Relaxed structures: AuGa2 with Ni on 1 of 7 Au sites

The cell and atoms relaxed within their starting symmetry. The learned potential PET-MAD chose the sites of any additives.

The crystal (Au6Ga14Ni), relaxed in r2SCAN:
{"group": "R-3", "cell": {"a": 11.268, "c": 10.457}, "sites": [["Au", "18f", 0.0502, 0.8112, 0.1692], ["Ga", "6c", 0, 0, 0.2664], ["Ga", "18f", 0.0438, 0.821, 0.4219], ["Ga", "18f", 0.049, 0.8099, 0.9176], ["Ni", "3b", 0, 0, 0.5]]}
